Relaxed surfaces of InCrO3 (Pnma)

Miller indices refer to the conventional cell with roughly a = 5.4 Å, b = 7.5 Å, c = 5.2 Å. A slab's termination, or an adsorbate's site, needn't be the most stable one. Unless it was free, the lattice is the bulk crystal's, which may come from another functional.

A (121) slab (16 Cr, 16 In and 48 O atoms), relaxed in r2SCAN:
80
Lattice="7.4483 0 0 -0.2762 10.6112 0 0 0 24.5922" pbc="T T F"
O 1.029 10.437 7.275
O 5.341 3.168 7.419
O 5.533 8.428 7.442
O 1.541 4.814 7.533
O 3.667 6.354 7.703
In 3.626 4.213 8.107
O 3.813 0.775 8.196
In 7.162 4.101 8.243
Cr 1.861 1.203 8.296
Cr 1.88 6.533 8.343
Cr 5.604 1.529 8.411
Cr 5.382 6.796 8.417
In -0.082 9.12 8.362
In 3.906 9.343 8.45
O 0.065 2.003 8.505
O -0.077 6.783 8.719
O 2.074 8.448 9.037
O 5.257 5.045 9.336
O 5.861 10.414 9.306
O 2.616 2.927 9.457
O 4.815 7.831 9.912
O 1.67 0.44 10.026
O 2.227 5.804 10.05
O 5.417 2.284 10.178
O 0.078 4.106 10.363
In -0.011 1.602 10.749
In 3.519 1.52 10.84
O -0.054 8.685 10.775
Cr 1.793 9.332 10.888
Cr 1.938 4.086 10.979
Cr 5.675 4.116 11
In 0.274 6.582 10.965
Cr 5.557 9.377 10.961
O 3.667 10.01 10.982
In 3.883 6.523 11.297
O 3.803 4.204 11.638
O 1.581 2.416 11.936
O 5.908 5.925 11.877
O 2.257 7.749 11.945
O 6.482 0.278 12.108
O 1.242 5.281 12.484
O 5.191 8.422 12.647
O 6.143 3.144 12.656
O 1.54 10.246 12.715
O 3.922 1.355 12.954
In 3.566 9.648 13.295
Cr 2.049 1.444 13.593
Cr 5.787 1.474 13.613
O 3.781 6.161 13.61
Cr 1.891 6.794 13.631
In 7.175 9.589 13.627
Cr 5.656 6.839 13.704
In 0.287 3.958 13.844
In 4.206 4.04 13.753
O 0.054 7.485 13.817
O 0.198 1.454 14.229
O 2.308 3.276 14.414
O 5.222 10.367 14.542
O 6.055 5.12 14.566
O 2.633 8.34 14.681
O 5.108 2.632 15.135
O 2.467 0.515 15.256
O 1.587 5.757 15.286
O 5.374 7.723 15.555
O 0.077 9.388 15.874
O 0.211 3.557 16.087
In 3.543 6.828 16.143
Cr 2.121 4.031 16.181
In 0.082 7.051 16.23
Cr 2.066 9.374 16.175
Cr 5.569 9.638 16.249
In 0.562 1.458 16.35
Cr 5.863 4.357 16.296
O 3.911 4.785 16.397
In 4.099 1.346 16.485
O 3.781 9.817 16.889
O 6.183 0.745 17.059
O 2.383 2.392 17.173
O 1.915 7.743 17.15
O 6.419 5.734 17.317

A (100) slab (8 Cr, 8 In and 24 O atoms), relaxed in r2SCAN:
40
Lattice="5.1681 0 0 0 7.5629 0 0 0 24.4851" pbc="T T F"
O 4.388 3.952 7.369
O 4.388 7.392 7.369
O 2.106 5.672 7.876
In 5.083 1.891 8.115
Cr 2.72 3.876 8.278
In 0.052 5.672 8.295
Cr 2.72 7.469 8.278
O 3.035 1.891 8.419
O 1.025 0.486 9.29
O 1.025 3.295 9.29
O 3.476 4.228 9.942
O 3.476 7.117 9.942
O 0.587 5.672 10.514
In 2.392 1.891 10.556
Cr 5.126 3.81 10.886
Cr 5.126 7.535 10.886
O 4.465 1.891 11.143
In 2.61 5.672 11.276
O 1.525 0.503 11.972
O 1.525 3.279 11.972
O 4.109 4.284 12.514
O 4.109 7.06 12.514
In 0.026 1.891 13.21
O 1.881 5.672 13.343
Cr 2.542 0.028 13.6
Cr 2.542 3.753 13.6
In 4.976 5.672 13.93
O 3.172 1.891 13.971
O 0.893 0.447 14.544
O 0.893 3.335 14.544
O 3.609 4.268 15.195
O 3.609 7.076 15.195
O 0.451 5.672 16.066
Cr 0.135 0.094 16.208
In 2.635 1.891 16.19
Cr 0.135 3.687 16.208
In 2.498 5.672 16.371
O 4.689 1.891 16.61
O 1.802 0.171 17.117
O 1.802 3.611 17.117

A (001) slab (8 Cr, 8 In and 24 O atoms), relaxed in r2SCAN:
40
Lattice="5.3635 0 0 0 7.5629 0 0 0 24.078" pbc="T T F"
O 3.523 3.989 7.338
O 3.523 7.356 7.338
O 5.035 1.891 7.66
In 2.906 1.891 8.057
In 2.549 5.672 8.084
Cr 5.215 0.067 8.221
Cr 5.215 3.714 8.221
O 0.391 5.672 8.487
O 1.612 0.522 9.155
O 1.612 3.26 9.155
O 4.424 0.388 9.89
O 4.424 3.393 9.89
O 3.037 5.672 10.133
In 0.411 1.891 10.635
Cr 2.709 0.002 10.76
Cr 2.709 3.779 10.76
In 5.108 5.672 10.779
O 2.45 1.891 11.4
O 1.074 4.288 11.719
O 1.074 7.056 11.719
O 3.755 4.288 12.359
O 3.755 7.056 12.359
O 5.131 1.891 12.678
Cr 0.028 0.002 13.318
Cr 0.028 3.779 13.318
In 2.426 5.672 13.299
In 3.092 1.891 13.442
O 0.355 5.672 13.945
O 1.741 0.389 14.189
O 1.741 3.392 14.189
O 4.293 0.522 14.923
O 4.293 3.26 14.923
O 3.073 5.672 15.591
Cr 2.533 0.067 15.857
Cr 2.533 3.714 15.857
In 0.226 1.891 16.018
In 5.231 5.672 15.994
O 2.353 1.891 16.419
O 0.842 3.989 16.739
O 0.842 7.355 16.739

A (140) slab (24 Cr, 24 In and 72 O atoms), relaxed in r2SCAN:
120
Lattice="5.1681 0 0 0 22.7479 0 0 0 24.3926" pbc="T T F"
O 2.09 14.314 7.157
O 3.623 18.951 7.222
O 3.116 3.538 7.348
O 1.784 7.263 7.297
O 3.891 10.317 7.288
O 0.729 21.21 7.292
Cr 2.755 8.943 7.51
Cr 2.377 20.367 7.506
In 4.987 2.869 7.638
In 0.203 14.796 7.642
O 1.251 1.358 7.869
In 2.575 5.54 8.113
O 0.671 16.881 8.052
O 1.185 9.706 8.175
Cr 0.014 11.295 8.216
O 4.344 13.058 8.249
In 2.676 17.353 8.296
Cr 5.162 22.659 8.277
O 4.575 5.986 8.419
O 3.501 21.573 8.378
In 4.928 19.756 8.746
O 1.076 3.925 8.872
In 0.298 7.862 8.868
Cr 2.677 13.839 8.881
O 3.704 15.625 8.926
Cr 2.466 2.581 9.01
O 1.808 19.375 9.002
O 4.053 1.383 9.094
O 1.599 12.212 9.067
O 3.398 8.502 9.265
O 1.079 14.79 9.818
In 2.527 10.483 9.915
Cr 0.052 16.505 9.892
O 0.561 21.834 9.9
Cr 0.011 5.131 10.039
O 1.653 6.213 9.97
O 4.138 18.212 9.95
O 3.626 3.828 10.057
O 4.582 11.011 10.051
In 2.6 22.439 10.155
O 1.819 1.64 10.684
O 1.072 8.75 10.733
In 0.183 12.988 10.67
O 1.661 17.27 10.667
Cr 2.541 18.99 10.847
Cr 2.644 7.611 10.943
O 3.314 13.566 10.923
In 4.948 2.226 11.056
O 4.162 6.368 11.137
O 3.414 20.718 11.055
In 2.506 15.476 11.54
O 0.645 4.142 11.683
O 1.658 11.276 11.676
O 0.936 19.781 11.734
Cr 5.054 21.455 11.738
O 4.041 0.438 11.788
In 2.669 4.782 11.824
Cr 0.085 10.11 11.775
O 4.537 16.117 11.764
O 3.662 8.948 11.957
O 1.078 13.844 12.437
O 1.953 6.675 12.63
Cr 2.669 12.681 12.619
In 0.085 18.009 12.571
O 1.457 22.353 12.606
Cr 2.47 1.336 12.656
O 3.521 3.01 12.661
O 4.242 11.516 12.718
O 3.229 18.65 12.711
In 5.09 7.315 12.854
O 0.83 2.074 13.34
O 1.578 16.424 13.258
In 2.364 20.566 13.339
Cr 5.125 3.801 13.548
O 0.73 9.225 13.471
Cr 0.06 15.18 13.452
O 4.244 5.521 13.727
In 2.767 9.803 13.725
O 3.656 14.042 13.661
O 4.403 21.151 13.711
In 0.016 0.352 14.24
O 1.998 11.781 14.343
O 1.042 18.964 14.337
O 1.554 4.58 14.445
O 4.238 16.579 14.424
Cr 2.595 17.66 14.356
O 3.145 0.957 14.494
Cr 2.636 6.287 14.503
In 5.111 12.308 14.479
O 3.663 8.001 14.577
O 0.814 14.289 15.129
O 4.183 10.579 15.327
O 1.469 21.409 15.3
O 4.393 3.417 15.393
Cr 5.05 20.21 15.385
O 1.12 7.166 15.468
Cr 0.092 8.953 15.514
In 2.882 14.929 15.526
O 3.659 18.867 15.522
In 2.344 3.036 15.649
O 0.917 1.218 16.016
O 1.991 16.805 15.975
Cr 2.578 0.133 16.118
In 0.092 5.439 16.099
O 1.76 9.733 16.145
Cr 2.599 11.497 16.178
O 3.768 13.085 16.219
O 3.255 5.91 16.343
In 5.159 17.251 16.281
O 3.835 21.433 16.526
In 2.787 7.995 16.753
In 2.403 19.922 16.757
Cr 4.961 2.425 16.889
Cr 0.17 13.848 16.884
O 0.532 19.253 17.046
O 3.313 1.581 17.103
O 1.306 12.474 17.106
O 4.368 15.528 17.097
O 1.039 3.84 17.173
O 4.674 8.478 17.237
